Relaxed structures from a DFT study of interstitial O near the interface of amorphous Al2O3 on amorphous InGa3Zn2O8

They can include metastable forms and reference structures, such as a clean host or a free molecule. Learned potentials proposed many of the starting structures, and made any amorphous part.

A periodic cell (Al104Ga60In20O317Zn40, charge +1, net moment 1 μB), relaxed in HSE06:
541
Lattice="11 11 0 -11 11 0 0 0 25.3497" pbc="T T T"
Ga -2.633 3.96 0.194
O -3.153 9.353 0.228
O 7.858 9.358 0.22
Ga -2.642 14.932 0.236
O 0.288 9.919 0.293
O 0.28 20.899 0.262
In 2.511 3.894 0.372
In 2.513 14.893 0.418
O -5.403 7.167 0.686
O 5.581 7.154 0.664
Zn -3.59 11.271 0.657
Zn 7.539 11.307 0.723
Zn -7.411 11.708 0.669
Zn 3.584 11.685 0.699
Ga -1.43 9.107 0.949
Ga 5.53 16.222 0.949
Ga -1.419 20.086 0.919
Ga 3.438 7.31 0.988
Ga -5.467 16.207 0.951
Ga 3.431 18.32 0.982
O 3.671 5.442 1.114
O -2.076 5.512 1.115
O -2.057 16.497 1.148
O 3.675 16.455 1.131
O 1.514 7.721 1.19
O -5.184 14.181 1.207
O 5.779 14.18 1.189
In -0.027 17.193 1.243
O 1.509 18.718 1.177
In -0.042 6.201 1.265
O -2.02 2.871 1.55
Zn -0.067 2.894 1.604
O -2.023 13.873 1.622
O 0.32 1.008 1.692
O -7.718 10.144 1.746
O 3.281 10.113 1.748
O -8.064 13.316 1.675
O 2.974 13.307 1.687
Zn -0.084 13.891 1.689
O 0.341 12.007 1.76
Zn -9.555 9.695 1.872
Zn 1.437 9.693 1.912
O 8.971 10.547 2.132
O -2.029 10.537 2.152
O -4.74 11.351 2.222
O 6.266 11.355 2.197
O -1.14 7.802 2.335
O 0.75 15.492 2.345
O -1.129 18.81 2.328
O 0.695 4.485 2.359
Ga -4.951 13.101 2.628
Ga 6.034 13.102 2.616
O -7.073 7.824 2.741
O 3.931 7.806 2.75
O -5.019 5.516 2.781
Zn -2.72 6.408 2.759
O -5.025 16.514 2.783
Zn -2.698 17.431 2.763
O -3.769 8.004 3.087
O 7.225 8.012 3.058
Ga -0.725 11.386 3.142
Ga 10.289 11.401 3.104
Zn -2.297 3.659 3.253
Ga -5.4 7.293 3.32
Ga 5.607 7.284 3.331
Zn -2.344 14.7 3.286
Ga -7.151 9.903 3.455
Ga 3.852 9.883 3.459
In -3.717 10.006 3.477
In 7.28 10.01 3.473
Ga -8.183 13.033 3.459
Ga 2.82 13.027 3.469
O 0.367 9.843 3.6
O 0.371 20.86 3.575
O 0.937 6.736 3.885
O 7.289 13.45 3.916
O 4.65 13.55 3.863
O -6.354 13.551 3.858
Zn -6.241 15.582 3.905
Zn 4.766 15.585 3.907
O 0.942 17.746 3.892
Ga -0.301 8.086 3.965
O -3.725 13.457 3.955
Ga -0.29 19.102 3.96
Ga 1.244 4.825 4.083
O -8.135 11.374 4.145
O 2.87 11.363 4.139
Ga 1.26 15.836 4.082
O -1.003 1.842 4.261
O -2.308 5.231 4.281
Zn 2.79 7.141 4.288
O -0.997 12.831 4.298
O -2.323 16.266 4.309
Zn 2.8 18.149 4.282
O -5.588 9.756 4.396
O 5.417 9.754 4.394
O 1.749 2.964 4.583
O 1.756 13.968 4.585
O 3.09 5.218 4.664
O 3.097 16.223 4.665
O -8.054 8.928 5.006
O 2.955 8.918 5.008
O -2.39 10.677 4.957
O 8.607 10.678 4.951
O -5.878 7.22 5.143
Zn -9.411 10.349 5.111
Zn 1.6 10.343 5.116
O 5.144 7.218 5.152
Ga -2.697 12.523 5.216
Ga 8.297 12.523 5.196
O -0.981 8.025 5.634
Ga -5.527 13.464 5.563
Ga 5.462 13.463 5.571
O -5.104 15.268 5.62
O 5.901 15.263 5.616
O -0.962 19.044 5.638
O 0.514 4.705 5.827
O 0.517 15.713 5.821
Zn -0.299 2.907 5.855
Zn -0.304 13.921 5.867
Ga 4.605 8.845 5.965
Ga -6.406 8.852 5.96
O -4.363 12.168 6.123
O 6.634 12.17 6.111
In -3.191 4.976 6.182
In -3.204 15.993 6.21
Zn 4.799 5.859 6.415
Zn 4.804 16.863 6.414
O -2.251 2.859 6.482
In 2.429 3.869 6.521
O -2.254 13.87 6.497
In 2.429 14.876 6.524
Zn -0.258 6.346 6.591
Zn -0.257 17.351 6.588
In -1.897 9.575 6.7
In 9.108 9.585 6.705
O 0.602 10.309 6.71
O -6.96 13.449 6.739
O 4.034 13.45 6.747
O 0.59 21.308 6.707
O -6.475 10.443 6.989
O 4.529 10.438 6.985
O -3.913 9.181 7.24
O 7.091 9.183 7.237
O 0.952 2.477 7.448
Ga -4.705 10.821 7.37
Ga 6.297 10.823 7.365
O -1.829 5.73 7.456
O 1.325 7.075 7.475
O 0.953 13.493 7.455
O -1.823 16.746 7.465
O 1.302 18.078 7.517
O 3.62 5.09 7.735
O -4.694 6.007 7.654
O 3.619 16.097 7.734
O -4.695 17.014 7.655
O -6.785 8.048 7.77
O 4.222 8.045 7.771
Ga 0.866 8.768 7.787
Zn -9.488 11.614 7.769
Zn 1.501 11.628 7.768
Ga 0.85 19.776 7.802
O -2.13 11.269 8.078
O 8.86 11.273 8.076
O -0.888 8.842 8.446
Ga -6.559 12.925 8.447
Ga 4.436 12.923 8.454
In -2.966 13.22 8.469
In 8.033 13.214 8.463
O -0.894 19.901 8.503
Zn 2.88 6.71 8.68
Ga -7.139 9.783 8.665
Ga 3.861 9.779 8.661
O -4.879 12.162 8.698
O 6.117 12.161 8.695
Zn 2.879 17.713 8.695
In -4.832 7.822 8.771
In 6.179 7.825 8.778
O -8.956 9.525 8.933
O 2.046 9.504 8.943
O -7.852 11.744 8.897
O 3.144 11.735 8.888
Ga -5.548 15.834 8.946
Ga 5.445 15.833 8.944
O -3.885 3.98 9.073
O -3.875 14.993 9.065
Ga 0.362 2.737 9.22
Zn -2.228 5.115 9.219
Ga 0.37 13.757 9.227
Zn -2.215 16.139 9.231
O -1.363 3.209 9.514
O -1.358 14.221 9.518
O -5.531 9.692 9.636
O 5.468 9.691 9.635
O 0.257 0.876 9.708
O 0.263 11.887 9.706
O -6.506 14.3 9.654
O 4.486 14.3 9.658
O 1.618 3.945 9.831
Ga 9.602 10.927 9.773
Ga -1.401 10.959 9.778
O 1.618 14.965 9.843
Ga -1.513 7.897 9.875
Ga -1.501 18.924 9.936
O -6.139 6.301 9.959
O 4.874 6.299 9.964
O -3.227 7.302 9.965
O -3.215 18.314 9.975
O -0.928 6.234 10.332
O -0.914 17.252 10.35
Zn -9.072 11.06 10.377
Zn 1.932 11.057 10.371
O 2.139 6.915 10.624
Zn -4.709 11.241 10.56
Zn 6.286 11.235 10.564
O -2.782 12.011 10.564
O 8.217 11.989 10.565
O 2.16 17.927 10.669
Ga 3.09 3.348 10.83
Ga 3.083 14.354 10.837
O -1.209 9.469 10.942
O -1.204 20.483 11.01
In 0.749 5.413 11.129
In 0.757 16.436 11.172
O -8.028 9.821 11.37
O 2.981 9.821 11.37
O -8.55 12.77 11.556
O 2.451 12.764 11.55
In -1.863 13.609 11.647
In -1.873 2.572 11.653
Zn -3.184 6.301 11.732
Zn -3.169 17.318 11.746
Ga 4.439 6.364 11.759
Ga 4.406 17.384 11.753
Ga 2.217 8.284 11.886
Ga 2.206 19.301 11.939
O -0.034 3.526 11.959
O 3.57 4.664 12.043
O -0.03 14.574 11.976
O 3.554 15.676 12.046
O -5.665 12.022 12.072
O 5.326 12.02 12.075
O -2.799 15.459 12.148
O -2.774 4.454 12.163
O -4.941 6.899 12.415
O 6.072 6.918 12.414
Zn -7.305 11.161 12.551
Zn 3.678 11.162 12.565
Ga -1.145 9.066 12.766
O -0.693 12.138 12.819
Ga 1.094 12.555 12.837
O -0.684 1.107 12.858
Ga 1.101 1.555 12.852
O -2.512 7.835 12.943
Ga -1.142 20.102 12.863
O 3.488 7.452 12.986
O 0.636 8.299 12.96
O 3.505 18.481 13.009
O -2.498 18.846 12.969
O 0.634 19.33 13.018
O 0.663 5.609 13.244
O 0.63 16.655 13.293
Ga -4.801 12.855 13.419
Ga 6.201 12.861 13.411
Ga -4.27 8.235 13.53
Ga 6.747 8.247 13.543
O -8.999 11.091 13.556
O 1.958 11.07 13.553
O -2.962 13.111 13.616
O 8.045 13.117 13.624
Al 0.049 4.04 13.658
O -4.997 14.662 13.697
O 6.009 14.669 13.694
Al 0.068 15.062 13.694
Al -3.163 4.081 13.844
Zn 4.133 4.146 13.777
O -4.425 10.026 13.79
O 6.574 10.039 13.795
Al -3.168 15.089 13.834
Zn 4.145 15.173 13.772
O 1.288 2.876 14.096
O 1.305 13.869 14.069
Al 0.748 7.018 14.222
O -1.265 10.037 14.319
Al 0.713 18.058 14.295
O 9.727 10.028 14.449
O -1.427 4.048 14.617
Ga 9.464 11.944 14.595
Ga -1.55 11.973 14.557
O -1.446 15.022 14.593
O -3.471 5.587 14.826
Al 3.756 7.49 14.823
O -3.481 16.61 14.789
Al -7.244 7.505 14.852
O 4.233 5.705 15.039
O 4.24 16.722 15.037
O -5.16 7.617 15.12
O 5.785 7.618 15.088
O -7.579 9.31 15.112
O 3.346 9.285 15.099
O -5.452 12.349 15.129
O 5.538 12.368 15.116
O -0.65 7.258 15.228
Al -8.94 10.483 15.183
Al 1.99 10.467 15.188
O 2.104 6.764 15.266
Al -4.49 10.831 15.325
Al 6.497 10.852 15.324
O 2.109 17.788 15.278
O -0.652 18.289 15.349
O 3.331 3.43 15.514
O 3.326 14.441 15.492
Al -5.092 5.814 15.649
Al -5.089 16.79 15.627
Al -2.184 6.476 15.736
Al -1.021 8.978 15.732
Al -2.218 17.505 15.746
Al 1.476 13.523 15.84
O -0.432 1.909 15.908
Al 1.48 2.514 15.864
Al 2.601 5.119 15.902
O -2.881 11.349 15.9
O 8.087 11.389 15.917
O -0.432 12.905 15.875
Al 2.581 16.129 15.887
Al -1.016 20.003 15.957
O 0.718 20.667 16.048
O -2.629 8.222 16.12
O 0.63 9.653 16.094
O -8.659 11.977 16.061
O 2.3 11.962 16.05
Al 4.834 13.719 16.149
O 0.885 15.285 16.107
O -2.709 19.232 16.089
O 0.904 4.282 16.187
Al -6.157 13.695 16.169
Al -1.114 3.57 16.407
Al -1.114 14.568 16.386
O -5.191 9.79 16.539
O 5.754 9.816 16.518
O -5.123 15.125 16.482
O 5.86 15.149 16.5
Al 6.613 8.22 16.724
Al 4.087 9.369 16.722
Al -4.311 8.223 16.767
Al -6.862 9.36 16.757
O -1.951 16.173 16.918
O -2.832 2.894 16.954
O -1.916 5.204 16.968
O -6.89 7.645 17.002
O 4.125 7.657 16.999
O -2.823 13.844 16.951
O -4.2 6.391 17.195
O -4.244 17.383 17.164
Al -3.61 4.447 17.357
Al -3.595 15.392 17.351
Al -2.918 12.181 17.482
Al 8.065 12.229 17.478
O -8.037 10.209 17.634
O 2.917 10.189 17.63
O 4.395 12.942 17.624
O 2.713 16.313 17.626
O 2.728 5.312 17.651
O -6.568 12.947 17.67
O 1.638 2.521 17.828
Al 1.156 9.602 17.842
O 1.631 13.542 17.801
Al 1.213 20.633 17.778
Al -8.201 12.035 17.932
Al 2.752 12.028 17.907
Al 2.992 6.988 18.149
Al 2.95 17.986 18.149
O -0.729 20.124 18.099
O -0.61 3.451 18.233
Al 1.242 4.332 18.195
O -0.605 14.468 18.21
Al 1.256 15.353 18.227
O 1.494 18.971 18.233
O 1.534 7.934 18.288
O -4.34 11.575 18.341
O 6.634 11.627 18.332
O 6.92 8.54 18.449
O -0.605 9.063 18.401
O -3.997 8.537 18.498
O -1.518 11.792 18.492
O 9.45 11.818 18.499
Al 0.025 1.795 18.57
O -10.018 11.198 18.616
O 0.997 11.224 18.624
Al 0.023 12.816 18.553
O 0.209 16.752 18.55
O 0.2 5.701 18.665
Al -1.429 16.071 18.944
Al -3.651 17.839 18.911
Al -0.153 18.445 18.94
Al -1.461 5.028 18.977
Al -3.607 6.841 18.991
O -3.403 4.792 19.082
Al -0.067 7.402 19.075
O -3.371 15.788 19.061
O -1.909 17.88 19.066
Al -5.714 12.535 19.209
Al 5.226 12.576 19.163
O -1.856 6.842 19.28
Al 9.541 10.244 19.348
Al -4.501 10.047 19.436
Al 6.462 10.056 19.353
Al -1.414 10.264 19.426
O -6.178 9.354 19.626
O 3.507 11.976 19.637
O 4.81 9.344 19.671
O -7.475 11.942 19.663
O 3.61 6.781 19.77
O 3.56 17.816 19.774
O 1.962 4.238 20.019
O 1.938 15.27 20.034
O -4.94 6.447 20.101
O 6.099 6.436 20.099
O -4.794 13.852 20.081
O 6.048 13.904 20.117
O 8.031 10.057 20.224
O 0.554 1.89 20.289
O -2.915 10.123 20.276
O 0.537 12.918 20.276
Al -9.927 11.137 20.496
Al 1.078 11.208 20.509
Al -4.658 15.657 20.491
Al 6.185 15.702 20.511
Al 3.243 5.302 20.563
Al -6.003 7.841 20.628
Al 5.007 7.809 20.649
O -8.789 9.752 20.6
O 2.242 9.84 20.597
O -5.191 11.444 20.646
O 5.761 11.452 20.602
O -1.252 4.583 20.721
Al -7.103 10.483 20.672
Al 3.946 10.561 20.66
O -1.11 15.725 20.668
O 0.286 18.506 20.66
O 0.682 7.199 20.814
O -0.42 10.303 20.85
Al 3.01 16.496 20.779
O -0.48 21.318 20.779
Al 1.43 3.034 21.224
Al 1.383 14.076 21.229
O -6.393 15.456 21.21
O 4.436 15.595 21.354
Al -0.035 5.667 21.518
Al -4.329 12.816 21.506
Al 6.588 12.791 21.472
Al 0.136 16.848 21.52
Al 1.829 19.152 21.524
Al 1.861 8.399 21.571
O -4.642 8.624 21.563
O 6.287 8.582 21.655
O 3.613 8.13 21.906
O -7.31 8.206 21.879
Al 7.676 9.532 21.885
Al -3.296 9.602 21.922
O 1.894 17.249 21.912
O -3.788 4.83 22.028
O 8.278 13.241 21.966
O -2.636 13.341 21.995
O -3.666 15.869 22.022
Al -2.211 4.005 22.11
O 2.47 5.796 22.2
O -8.222 13.449 22.239
O 2.765 13.475 22.239
Al -1.988 15.2 22.15
O 0.55 4.079 22.345
O -9.906 11.383 22.292
O 1.106 11.438 22.306
O 0.472 14.978 22.401
O -6.995 10.934 22.489
O 3.999 10.937 22.487
Al -0.291 21.153 22.588
Al -0.289 10.244 22.66
Al 4.204 14.416 22.658
Al -6.815 14.486 22.698
O -1.827 20.036 22.702
O -1.068 6.139 22.793
O -1.807 9.1 22.757
O 7.147 11.043 22.85
O -5.306 13.488 22.844
O 5.678 13.45 22.835
O -1.108 17.034 22.777
O -3.806 11.119 22.872
Al -8.426 11.833 23.034
O 0.896 19.807 23.029
O 2.926 5.018 23.136
O 0.922 8.88 23.06
Al 2.581 11.864 23.059
O 5.124 6.368 23.329
Al -4.352 5.768 23.437
O -5.922 6.382 23.393
Al -4.303 16.75 23.424
Al -6.714 7.9 23.478
Al 4.306 7.87 23.492
Al -5.538 10.796 23.515
Al 5.437 10.772 23.549
Al 8.465 12.244 23.462
Al -2.462 12.395 23.494
Al -1.665 18.468 23.55
Al -1.674 7.52 23.581
O -1.708 3.797 23.867
O 10 11.437 23.853
O -0.962 11.51 23.91
Al 0.054 4.005 24.026
O -3.349 7.115 24.017
O -1.671 14.765 23.963
O -3.335 18.11 24.035
O -5.533 9.128 24.117
Al 0.09 14.986 24.082
O 5.435 9.118 24.166
O 4.097 14.485 24.417
O -6.878 14.355 24.487
O 2.95 7.968 24.621
O 2.96 19.014 24.632
O -8.84 11.573 24.691
O 2.161 11.578 24.707
O -4.31 4.58 24.815
Al 1.128 8.408 24.815
O 7.564 12.877 24.844
Al -5.226 13.563 24.765
Al 5.748 13.579 24.764
O -4.303 15.592 24.826
Al 1.127 19.384 24.775
O -5.768 11.809 24.937
O 5.152 11.855 24.902
O -3.415 12.919 24.886
O 0.528 2.597 24.986
O 0.899 5.144 25.044
O -0.66 7.748 25.014
O 0.973 16.173 25.014
O -0.662 18.711 24.991
Al -4.356 8.18 25.054
Al 6.655 8.177 25.066
O 0.581 13.62 25.095
Al 0.439 0.753 25.188
Al 0.457 11.778 25.256
